Relaxed structures: Fm-3m Ag(100) on P21/c SrBiO3(010)

6 cells of Ag(100) on 1 of SrBiO3(010), with [011] along [100]; the film is strained by +2.8% and −2.1% in the plane and −0.4% along its normal. The learned potential PET-MAD placed the film on the substrate, for up to three pairs of terminations. DFT then relaxed up to 6 Å on each side of the interface, with the rest of the substrate held and the rest of the film rigid, and the same atoms of each slab alone.

The interface (Ag36Bi16O48Sr16), relaxed in r2SCAN+rVV10:
116
Lattice="5.9366 0 0 0 8.4787 0 0 0 50.4" pbc="T T F"
O 2.196 4.132 7.59
O 2.017 0.178 7.663
O 5.594 2.022 8.248
Bi 0.302 4.194 8.337
Sr 3.011 6.359 8.261
Bi 0.252 0.072 8.645
Sr 3.162 2.161 8.636
O 0.532 6.455 8.704
O 4.297 8.163 9.491
O 4.075 4.813 9.88
O 1.095 3.921 10.354
O 0.988 0.391 10.526
O 3.486 2.247 11.227
Sr 5.824 6.309 11.203
Bi 2.941 4.277 11.505
Bi 2.954 0.021 11.551
Sr 0.01 2.209 11.848
O 2.315 6.28 11.812
O 4.687 4.677 12.692
O 4.83 7.989 12.827
O 1.862 3.75 13.278
O 1.718 0.437 13.412
O 5.32 2.019 14.327
Sr 3.046 6.366 14.272
Bi 0 0 14.582
Bi 0 4.239 14.582
O 0.617 6.46 14.838
Sr 2.891 2.113 14.892
O 4.218 8.042 15.753
O 4.075 4.729 15.887
O 1.107 0.489 16.338
O 1.25 3.802 16.472
Sr 5.859 6.352 17.333
O 3.585 2.22 17.387
Bi 2.968 0 17.643
Bi 2.968 4.239 17.643
O 2.352 6.259 17.898
Sr 0.078 2.127 17.953
O 4.687 4.677 18.813
O 4.83 7.989 18.947
O 1.862 3.75 19.398
O 1.718 0.437 19.532
O 5.32 2.019 20.448
Sr 3.046 6.366 20.393
Bi 0 0 20.703
Bi 0 4.239 20.703
Sr 2.891 2.113 21.013
O 0.617 6.46 20.958
O 4.218 8.042 21.873
O 4.075 4.729 22.008
O 1.107 0.489 22.459
O 1.25 3.802 22.593
O 3.585 2.22 23.508
Sr 5.859 6.352 23.453
Bi 2.968 0 23.763
Bi 2.968 4.239 23.763
O 2.352 6.259 24.019
Sr 0.078 2.127 24.073
O 4.687 4.677 24.934
O 4.83 7.989 25.068
O 1.862 3.75 25.519
O 1.718 0.437 25.653
Sr 3.082 6.318 26.528
O 5.359 1.99 26.62
Bi 0.045 4.223 26.836
Bi 0.03 8.46 26.815
O 0.623 6.438 27.007
Sr 2.902 2.1 27.117
O 4.184 7.981 28.078
O 4.16 4.799 28.241
O 1.228 0.403 28.503
O 1.374 3.821 28.567
O 3.761 2.116 29.438
Sr 0.11 6.341 29.481
Bi 3.192 0.015 29.941
Sr 0.138 2.135 29.873
Bi 3.139 4.22 29.986
O 2.474 6.359 30.325
O 5.146 8.188 30.859
O 5.178 4.539 30.956
Ag 2.091 6.331 32.577
Ag 5.044 6.293 32.612
Ag 2.104 0.684 32.747
Ag 2.11 3.471 32.729
Ag 5.098 0.666 32.818
Ag 5.106 3.441 32.832
Ag 0.657 4.929 34.712
Ag 3.575 4.92 34.716
Ag 0.646 7.681 34.711
Ag 3.581 7.688 34.712
Ag 0.645 2.066 34.764
Ag 3.602 2.065 34.759
Ag 2.118 0.648 36.772
Ag 5.087 0.641 36.767
Ag 2.119 3.481 36.773
Ag 5.087 3.49 36.763
Ag 2.117 6.306 36.792
Ag 5.083 6.305 36.761
Ag 0.633 2.065 38.8
Ag 3.602 2.065 38.8
Ag 0.633 4.891 38.8
Ag 3.602 4.891 38.8
Ag 0.633 7.718 38.8
Ag 3.602 7.718 38.8
Ag 2.115 0.648 40.838
Ag 5.084 0.648 40.838
Ag 2.115 3.474 40.838
Ag 5.084 3.474 40.838
Ag 2.115 6.3 40.838
Ag 5.084 6.3 40.838
Ag 0.63 2.063 42.834
Ag 3.598 2.063 42.834
Ag 0.63 4.889 42.834
Ag 3.598 4.889 42.834
Ag 0.63 7.715 42.834
Ag 3.598 7.715 42.834

The strained slab of Fm-3m Ag(100) alone (Ag36), relaxed in r2SCAN+rVV10:
36
Lattice="5.9366 0 0 0 8.4787 0 0 0 24" pbc="T T F"
Ag 2.115 0.653 6.951
Ag 5.083 0.653 6.951
Ag 2.115 3.479 6.951
Ag 5.083 3.479 6.951
Ag 2.115 6.305 6.951
Ag 5.083 6.305 6.951
Ag 0.633 2.064 8.947
Ag 3.601 2.064 8.947
Ag 0.633 4.891 8.947
Ag 3.601 4.891 8.947
Ag 0.633 7.717 8.947
Ag 3.601 7.717 8.947
Ag 2.117 0.652 10.985
Ag 5.085 0.652 10.985
Ag 2.117 3.478 10.985
Ag 5.085 3.478 10.985
Ag 2.117 6.304 10.985
Ag 5.085 6.304 10.985
Ag 0.634 2.066 13.015
Ag 3.602 2.066 13.015
Ag 0.634 4.892 13.015
Ag 3.602 4.892 13.015
Ag 0.634 7.718 13.015
Ag 3.602 7.718 13.015
Ag 2.116 0.648 15.054
Ag 5.084 0.648 15.054
Ag 2.116 3.474 15.054
Ag 5.084 3.474 15.054
Ag 2.116 6.301 15.054
Ag 5.084 6.301 15.054
Ag 0.63 2.063 17.049
Ag 3.598 2.063 17.049
Ag 0.63 4.889 17.049
Ag 3.598 4.889 17.049
Ag 0.63 7.716 17.049
Ag 3.598 7.716 17.049

The interface (Ag36Bi16O48Sr16), relaxed in r2SCAN+rVV10:
116
Lattice="5.9366 0 0 0 8.4787 0 0 0 50.4" pbc="T T F"
O 4.599 4.269 7.37
O 1.898 3.98 7.658
Sr 3.134 6.045 8.157
Bi 0.159 0.109 8.604
Bi 0.197 4.249 8.65
Sr 3.337 2.408 8.705
O 0.584 6.333 8.848
O 4.066 8.331 8.907
O 5.718 2.246 9.177
O 4.115 4.814 10.015
O 0.832 0.131 10.609
O 1.094 4.112 10.636
O 3.363 2.263 11.31
Sr 5.891 6.328 11.369
Bi 2.847 0.009 11.635
Bi 2.949 4.298 11.666
Sr 5.91 2.176 11.812
O 2.368 6.308 11.993
O 4.687 4.677 12.804
O 4.83 7.989 12.938
O 1.862 3.75 13.389
O 1.718 0.437 13.524
O 5.32 2.019 14.439
Sr 3.046 6.366 14.384
Bi 0 0 14.694
Bi 0 4.239 14.694
O 0.617 6.46 14.949
Sr 2.891 2.113 15.004
O 4.218 8.042 15.864
O 4.075 4.729 15.999
O 1.107 0.489 16.45
O 1.25 3.802 16.584
Sr 5.859 6.352 17.444
O 3.585 2.22 17.499
Bi 2.968 0 17.754
Bi 2.968 4.239 17.754
O 2.352 6.259 18.01
Sr 0.078 2.127 18.064
O 4.687 4.677 18.925
O 4.83 7.989 19.059
O 1.862 3.75 19.51
O 1.718 0.437 19.644
Sr 3.046 6.366 20.505
O 5.32 2.019 20.559
Bi 0 0 20.815
Bi 0 4.239 20.815
Sr 2.891 2.113 21.125
O 0.617 6.46 21.07
O 4.218 8.042 21.985
O 4.075 4.729 22.119
O 1.107 0.489 22.57
O 1.25 3.802 22.704
O 3.585 2.22 23.62
Sr 5.859 6.352 23.565
Bi 2.968 0 23.875
Bi 2.968 4.239 23.875
O 2.352 6.259 24.13
Sr 0.078 2.127 24.185
O 4.687 4.677 25.045
O 4.83 7.989 25.18
O 1.862 3.75 25.631
O 1.718 0.437 25.765
Sr 3.098 6.383 26.645
O 5.38 2.024 26.673
Bi 0.008 8.473 26.901
Bi 0.036 4.272 26.968
O 0.664 6.438 27.139
Sr 2.934 2.037 27.162
O 4.253 8.062 28.084
O 4.165 4.992 28.517
O 1.176 0.365 28.606
O 1.293 3.871 28.888
O 3.696 2.089 29.45
Sr 0.034 6.567 29.631
Sr 0.094 1.958 30.023
Bi 3.09 0.158 30.112
Bi 2.989 4.213 30.107
O 2.013 6.047 30.994
O 5.037 8.358 31.096
O 1.993 1.518 31.629
Ag 3.726 2.815 32.943
Ag 0.787 5.627 32.871
Ag 3.734 5.668 32.901
Ag 0.8 8.449 32.925
Ag 0.743 2.848 33.059
Ag 3.813 8.471 33.087
Ag 5.205 4.26 34.895
Ag 2.269 1.394 35.023
Ag 5.245 1.417 35.022
Ag 2.269 4.249 34.991
Ag 5.29 7.044 34.955
Ag 2.268 7.06 34.971
Ag 0.776 2.837 37.012
Ag 3.757 2.836 37.017
Ag 0.778 5.644 37.016
Ag 3.766 5.65 37.005
Ag 0.786 8.467 37.03
Ag 3.765 8.465 37.022
Ag 2.271 1.41 39.044
Ag 5.24 1.41 39.044
Ag 2.271 4.236 39.044
Ag 5.239 4.236 39.044
Ag 2.271 7.063 39.044
Ag 5.239 7.063 39.044
Ag 0.785 2.819 41.082
Ag 3.753 2.819 41.082
Ag 0.785 5.645 41.082
Ag 3.753 5.645 41.082
Ag 0.785 8.472 41.082
Ag 3.753 8.472 41.082
Ag 2.268 1.408 43.078
Ag 5.236 1.408 43.078
Ag 2.268 4.234 43.078
Ag 5.236 4.234 43.078
Ag 2.268 7.06 43.078
Ag 5.236 7.06 43.078
